Relaxed structures: R-3m LiPb(11-20) on Fm-3m LiF(100)

4 cells of LiPb(11-20) on 9 of LiF(100), with [1-100] along [011]; the film is strained by +3.2% and −2.3% in the plane and −0.4% along its normal. The learned potential PET-MAD placed the film on the substrate, for up to three pairs of terminations. DFT then relaxed up to 6 Å on each side of the interface, with the rest of the substrate held and the rest of the film rigid, and the same atoms of each slab alone.

The interface (81 F, 101 Li and 20 Pb atoms), relaxed in r2SCAN+rVV10:
202
Lattice="-8.4139 0 0 -2.8046 -8.4139 0 0 0 43.2" pbc="T T F"
F -9.812 -7.012 7.191
F -7.007 -7.012 7.191
F -4.202 -7.012 7.191
F -9.812 -4.207 7.191
F -7.007 -4.207 7.191
F -4.202 -4.207 7.191
F -7.007 -1.403 7.191
F -4.202 -1.403 7.191
F -1.398 -1.403 7.191
Li -8.412 -5.611 7.273
Li -5.608 -5.611 7.273
Li -2.803 -5.611 7.273
Li -8.412 -2.807 7.273
Li -5.608 -2.807 7.273
Li -2.803 -2.807 7.273
Li -8.412 -0.002 7.273
Li -5.608 -0.002 7.273
Li -2.803 -0.002 7.273
Li -9.812 -7.01 9.207
Li -7.007 -7.01 9.207
Li -4.203 -7.01 9.207
F -8.411 -5.61 9.217
F -5.607 -5.61 9.217
F -2.802 -5.61 9.217
Li -9.812 -4.205 9.207
Li -7.007 -4.205 9.207
Li -4.203 -4.205 9.207
F -8.411 -2.805 9.217
F -5.607 -2.805 9.217
F -2.802 -2.805 9.217
Li -7.007 -1.401 9.207
Li -4.203 -1.401 9.207
Li -1.398 -1.401 9.207
F -8.411 -0.001 9.217
F -5.607 -0.001 9.217
F -2.802 -0.001 9.217
F -9.816 -7.012 11.206
F -7.012 -7.012 11.206
F -4.207 -7.012 11.206
Li -8.414 -5.609 11.206
Li -5.609 -5.609 11.206
Li -2.805 -5.609 11.206
F -7.012 -4.207 11.206
F -4.207 -4.207 11.206
F -1.402 -4.207 11.206
Li -8.414 -2.805 11.206
Li -5.609 -2.805 11.206
Li -2.805 -2.805 11.206
F -7.012 -1.402 11.206
F -4.207 -1.402 11.206
F -1.402 -1.402 11.206
Li -5.609 0 11.206
Li -2.805 0 11.206
Li 0 0 11.206
Li -9.816 -7.012 13.19
Li -7.012 -7.012 13.19
Li -4.207 -7.012 13.19
F -8.414 -5.609 13.19
F -5.609 -5.609 13.19
F -2.805 -5.609 13.19
Li -7.012 -4.207 13.19
Li -4.207 -4.207 13.19
Li -1.402 -4.207 13.19
F -8.414 -2.805 13.19
F -5.609 -2.805 13.19
F -2.805 -2.805 13.19
Li -7.012 -1.402 13.19
Li -4.207 -1.402 13.19
Li -1.402 -1.402 13.19
F -5.609 0 13.19
F -2.805 0 13.19
F 0 0 13.19
F -9.816 -7.012 15.173
F -7.012 -7.012 15.173
F -4.207 -7.012 15.173
Li -8.414 -5.609 15.173
Li -5.609 -5.609 15.173
Li -2.805 -5.609 15.173
F -7.012 -4.207 15.173
F -4.207 -4.207 15.173
F -1.402 -4.207 15.173
Li -8.414 -2.805 15.173
Li -5.609 -2.805 15.173
Li -2.805 -2.805 15.173
F -7.012 -1.402 15.173
F -4.207 -1.402 15.173
F -1.402 -1.402 15.173
Li -5.609 0 15.173
Li -2.805 0 15.173
Li 0 0 15.173
Li -9.816 -7.012 17.156
Li -7.012 -7.012 17.156
Li -4.207 -7.012 17.156
F -8.414 -5.609 17.156
F -5.609 -5.609 17.156
F -2.805 -5.609 17.156
Li -7.012 -4.207 17.156
Li -4.207 -4.207 17.156
Li -1.402 -4.207 17.156
F -8.414 -2.805 17.156
F -5.609 -2.805 17.156
F -2.805 -2.805 17.156
Li -7.012 -1.402 17.156
Li -4.207 -1.402 17.156
Li -1.402 -1.402 17.156
F -5.609 0 17.156
F -2.805 0 17.156
F 0 0 17.156
F -9.817 -7.007 19.149
Li -8.409 -5.615 19.148
Li -2.809 -5.613 19.146
F -9.815 -4.207 19.136
Li -8.409 -2.8 19.144
Li -2.808 -2.801 19.147
F -1.403 -1.406 19.15
Li -5.609 -8.41 19.156
Li -2.805 -8.412 19.156
F -7.016 -7.01 19.152
F -4.203 -7.009 19.151
Li -5.609 -5.613 19.155
F -7.015 -4.208 19.15
F -4.205 -4.208 19.151
Li -5.61 -2.805 19.154
F -7.014 -1.405 19.152
F -4.204 -1.405 19.151
Li -5.61 -0.001 19.154
F -5.609 -8.411 21.131
Li -9.816 -7.011 21.142
F -5.612 -5.62 21.134
Li -9.813 -4.209 21.063
Li -7.01 -4.213 21.142
Li -4.212 -4.207 21.149
F -8.432 -2.822 21.149
F -5.612 -2.8 21.132
Li -4.207 -1.401 21.145
Li -1.402 -1.396 21.142
F -8.411 -0.002 21.137
F -5.612 0.001 21.132
Li -7.014 -7.015 21.165
Li -4.204 -7.014 21.164
F -8.432 -5.59 21.157
F -2.784 -5.586 21.151
F -2.786 -2.828 21.151
Li -7.012 -1.4 21.159
F -9.815 -6.996 23.076
Li -5.623 -5.609 23.109
Li -2.825 -5.638 23.116
F -7.024 -4.205 23.079
F -4.197 -4.22 23.106
Li -8.386 -2.776 23.099
Li -5.598 -2.822 23.122
Li -2.852 -2.756 23.128
F -4.216 -1.389 23.103
F -1.399 -1.416 23.082
Li -5.619 -0.005 23.095
Li -2.783 -0.005 23.109
Li -2.81 -8.403 23.154
F -7.006 -7.037 23.176
F -4.21 -7 23.151
Li -8.373 -5.654 23.182
F -7.009 -1.407 23.198
F -1.408 -4.174 23.558
Li -1.422 -4.066 25.431
Li -6.993 -7.928 26.21
Li -6.973 -1.703 26.172
Pb -9.873 -7.085 26.324
Li -4.261 -6.026 26.282
Pb -6.965 -4.816 26.326
Pb -4.198 -2.877 26.347
Pb -1.385 -0.704 26.339
Pb -8.411 -2.912 28.548
Pb -2.693 -4.949 28.566
Pb -5.538 -0.771 28.648
Pb -5.565 -7.108 28.709
Li -2.737 -8.173 28.82
Li -8.343 -6.066 28.784
Li -5.534 -3.959 28.825
Li -2.754 -1.839 28.819
Li -7.02 -8.05 31.229
Pb -9.824 -6.999 31.229
Li -4.215 -5.947 31.229
Pb -7.02 -4.895 31.229
Li -1.41 -3.844 31.229
Pb -4.215 -2.792 31.229
Li -7.02 -1.74 31.229
Pb -1.41 -0.688 31.229
Li -2.816 -8.039 33.658
Pb -5.622 -6.992 33.747
Li -8.425 -5.936 33.658
Pb -2.817 -4.889 33.747
Li -5.621 -3.832 33.658
Pb -8.426 -2.786 33.747
Li -2.816 -1.729 33.658
Pb -5.622 -0.682 33.747
Li -7.02 -8.042 36.186
Pb -9.823 -6.989 36.178
Li -4.215 -5.939 36.186
Pb -7.019 -4.885 36.178
Li -1.41 -3.836 36.186
Pb -4.214 -2.782 36.178
Li -7.02 -1.732 36.186
Pb -1.41 -0.679 36.178

The strained slab of R-3m LiPb(11-20) alone (20 Li and 20 Pb atoms), relaxed in r2SCAN+rVV10:
40
Lattice="-8.4139 0 0 -2.8046 -8.4139 0 0 0 23.04" pbc="T T F"
Li -7.051 -7.952 6.557
Pb -9.884 -6.961 6.592
Li -4.252 -5.862 6.603
Pb -6.999 -4.769 6.59
Li -1.437 -3.736 6.551
Pb -4.277 -2.762 6.602
Li -7.055 -1.651 6.61
Pb -1.392 -0.562 6.588
Pb -5.462 -7.226 9.027
Pb -2.631 -5.107 9.016
Pb -8.266 -3.019 9.029
Pb -5.44 -0.893 9.022
Li -11.027 -8.329 9.113
Li -8.232 -6.191 9.079
Li -5.419 -4.13 9.116
Li -2.618 -1.981 9.078
Li -7.003 -8.05 11.54
Pb -9.807 -6.999 11.54
Li -4.198 -5.947 11.54
Pb -7.003 -4.895 11.54
Li -1.393 -3.844 11.54
Pb -4.198 -2.792 11.54
Li -7.003 -1.74 11.54
Pb -1.393 -0.688 11.54
Li -2.799 -8.039 13.969
Li -8.408 -5.936 13.969
Li -5.604 -3.832 13.969
Li -2.799 -1.729 13.969
Pb -5.604 -6.992 14.058
Pb -2.8 -4.889 14.058
Pb -8.409 -2.786 14.058
Pb -5.604 -0.682 14.058
Li -7.003 -8.042 16.497
Pb -9.806 -6.989 16.489
Li -4.198 -5.939 16.497
Pb -7.002 -4.885 16.489
Li -1.393 -3.836 16.497
Pb -4.197 -2.782 16.489
Li -7.003 -1.732 16.497
Pb -1.393 -0.679 16.489
